Relaxed structures: Sr4FeSbO8

In Sr4FeSbO8, one O atom in 16 (next to 1 Fe) was replaced by N or As. All runs used one cell of 28 atoms, in which the atoms and the lattice relaxed.

Sr4FeSbO8 (Cmmm), spin-polarized, not the ground state, relaxed in r2SCAN:
{"group": "Cmmm", "cell": {"a": 5.603, "b": 12.583, "c": 5.6}, "sites": [["Fe", "2a", 0, 0, 0], ["O", "4i", 0, 0.1607, 0], ["O", "4j", 0, 0.3401, 0.5], ["O", "8o", 0.2479, 0.5, 0.254], ["Sb", "2c", 0, 0.5, 0.5], ["Sr", "4i", 0, 0.3532, 0], ["Sr", "4j", 0, 0.1443, 0.5]]}

Sr4FeSbO8 (Cmmm), spin-polarized, not the ground state, relaxed in PBEsol:
{"group": "Cmmm", "cell": {"a": 5.597, "b": 12.481, "c": 5.593}, "sites": [["Fe", "2a", 0, 0, 0], ["O", "4i", 0, 0.1611, 0], ["O", "4j", 0, 0.3383, 0.5], ["O", "8o", 0.2492, 0.5, 0.2527], ["Sb", "2c", 0, 0.5, 0.5], ["Sr", "4i", 0, 0.3534, 0], ["Sr", "4j", 0, 0.1438, 0.5]]}

Sr4FeSbO8 (Cmmm), spin-polarized, not the ground state, relaxed in HSE06:
{"group": "Cmmm", "cell": {"a": 5.6, "b": 12.544, "c": 5.598}, "sites": [["Fe", "2a", 0, 0, 0], ["O", "4i", 0, 0.1605, 0], ["O", "4j", 0, 0.3406, 0.5], ["O", "8o", 0.2474, 0.5, 0.2547], ["Sb", "2c", 0, 0.5, 0.5], ["Sr", "4i", 0, 0.3528, 0], ["Sr", "4j", 0, 0.1443, 0.5]]}

N substituting for O (next to 1 Fe) in Sr4FeSbO8 (Cmmm), 1 in 16, spin-polarized, not the ground state, relaxed in r2SCAN:
28
Lattice="2.8042 -6.2739 0 5.6067 -0.0008 5.6032 -5.6067 0.0008 5.6032" pbc="T T T"
O -1.41 -0.019 1.422
O 1.415 -0.015 1.418
Sb 0.001 -6.272 2.801
Sb 5.608 -6.273 2.802
O 0 -4.266 2.794
O 2.804 -2.008 2.798
Sr 0 -1.805 2.751
Sr 2.804 -4.467 2.852
O 1.387 -6.27 4.183
O 1.414 -0.003 4.179
Fe -2.805 -6.13 5.603
N -2.808 -4.385 5.603
Sr 0.048 -4.426 5.603
Sr 5.556 -4.423 5.603
O 2.815 -4.256 5.603
O -0.004 -2.015 5.603
O 5.611 -1.986 5.603
Sr -2.854 -1.819 5.603
Sr 2.849 -1.823 5.603
Fe 0.001 -0.045 5.603
O 1.387 -6.27 7.023
O 1.414 -0.003 7.027
Sr 2.804 -4.467 8.354
O 0 -4.266 8.412
O 2.804 -2.008 8.409
Sr 0 -1.805 8.455
O -1.41 -0.019 9.785
O 1.415 -0.015 9.789

N substituting for O (next to 1 Fe) in Sr4FeSbO8 (Cmmm), 1 in 16, spin-polarized, not the ground state, relaxed in PBEsol:
28
Lattice="2.8001 -6.2199 0 5.5984 -0.0008 5.5926 -5.5984 0.0008 5.5926" pbc="T T T"
O -1.399 -0.021 1.41
O 1.405 -0.018 1.406
Sr 0.001 -1.782 2.745
Sb 0.001 -6.217 2.796
Sb 5.6 -6.218 2.797
Sr 2.8 -4.435 2.841
O 0.001 -4.205 2.789
O 2.8 -2.013 2.794
O 1.391 -6.216 4.182
O 1.405 -0.002 4.179
Fe -2.801 -6.085 5.593
Sr 0.043 -4.392 5.593
Sr 5.551 -4.383 5.593
N -2.805 -4.345 5.593
O 2.812 -4.217 5.593
O -0.001 -1.998 5.593
O 5.601 -1.966 5.593
Sr -2.852 -1.806 5.593
Sr 2.846 -1.806 5.593
Fe 0.001 -0.044 5.593
O 1.391 -6.216 7.003
O 1.405 -0.002 7.007
Sr 2.8 -4.435 8.344
O 0.001 -4.205 8.396
O 2.8 -2.013 8.391
Sr 0.001 -1.782 8.44
O -1.399 -0.021 9.775
O 1.405 -0.018 9.779

N substituting for O (next to 1 Fe) in Sr4FeSbO8 (Cmmm), 1 in 16, spin-polarized, not the ground state, relaxed in HSE06:
28
Lattice="2.802 -6.2618 0 5.6021 -0.0009 5.5997 -5.6021 0.0009 5.5997" pbc="T T T"
O -1.411 -0.018 1.425
O 1.417 -0.011 1.42
Sr 0.001 -1.803 2.742
Sb 0.001 -6.259 2.799
Sb 5.604 -6.26 2.8
O 0 -4.265 2.791
O 2.802 -1.997 2.793
Sr 2.803 -4.458 2.856
O 1.382 -6.256 4.178
O 1.415 -0.006 4.173
Fe -2.802 -6.114 5.6
N -2.807 -4.374 5.6
Sr 0.053 -4.409 5.6
Sr 5.547 -4.415 5.6
O 2.814 -4.248 5.6
O -0.008 -2.012 5.6
O 5.612 -1.996 5.6
Sr -2.86 -1.812 5.6
Sr 2.853 -1.823 5.6
Fe 0 -0.051 5.6
O 1.382 -6.256 7.022
O 1.415 -0.006 7.027
Sr 2.803 -4.458 8.343
O 0 -4.265 8.409
O 2.802 -1.997 8.407
Sr 0.001 -1.803 8.457
O -1.411 -0.018 9.774
O 1.417 -0.011 9.78

As substituting for O (next to 1 Fe) in Sr4FeSbO8 (Cmmm), 1 in 16, spin-polarized, not the ground state, relaxed in r2SCAN:
28
Lattice="2.8219 -6.4775 0 5.645 0.0006 5.6541 -5.645 -0.0006 5.6541" pbc="T T T"
O 1.404 -0.138 1.462
Sr -0.006 -1.898 2.803
Sb 2.817 -0.009 2.846
O 0.015 -4.474 2.859
O 2.814 -2.019 2.94
Sr 2.808 -4.596 3.006
O 4.238 -6.405 4.23
O 4.226 -0.051 4.214
O -1.423 -0.021 4.221
Sr 5.479 -4.565 5.654
Sr 0.221 -4.519 5.654
O 2.799 -4.359 5.654
As -2.784 -4.3 5.654
O 5.513 -2.093 5.654
O 0.132 -2.026 5.654
Sr 2.841 -1.857 5.654
Sr -2.827 -1.592 5.654
Fe 0.04 -0.095 5.654
Fe 5.6 -0.143 5.654
O 4.238 -6.405 7.079
O 4.226 -0.051 7.094
O -1.423 -0.021 7.087
Sr 2.808 -4.596 8.302
O 0.015 -4.474 8.449
O 2.814 -2.019 8.368
Sr -0.006 -1.898 8.505
Sb 2.817 -0.009 8.462
O 1.404 -0.138 9.846

As substituting for O (next to 1 Fe) in Sr4FeSbO8 (Cmmm), 1 in 16, spin-polarized, not the ground state, relaxed in PBEsol:
28
Lattice="2.8199 -6.4196 0 5.6311 -0.0037 5.6428 -5.6311 0.0037 5.6428" pbc="T T T"
O 1.385 -0.141 1.462
Sr -0.008 -1.875 2.783
Sb 2.808 -0.012 2.839
O 0.03 -4.405 2.859
O 2.796 -2.031 2.937
Sr 2.8 -4.558 3.009
O 4.224 -6.333 4.23
O 4.221 -0.066 4.21
O -1.415 -0.029 4.225
Sr 0.251 -4.478 5.643
Sr 5.464 -4.523 5.643
As -2.754 -4.281 5.643
O 2.796 -4.298 5.643
O 5.526 -2.074 5.643
O 0.155 -2.024 5.643
Sr 2.85 -1.835 5.643
Sr -2.865 -1.567 5.643
Fe 0.039 -0.123 5.643
Fe 5.584 -0.111 5.643
O 4.224 -6.333 7.055
O 4.221 -0.066 7.076
O -1.415 -0.029 7.061
Sr 2.8 -4.558 8.276
O 2.796 -2.031 8.349
O 0.03 -4.405 8.427
Sb 2.808 -0.012 8.446
Sr -0.008 -1.875 8.503
O 1.385 -0.141 9.823
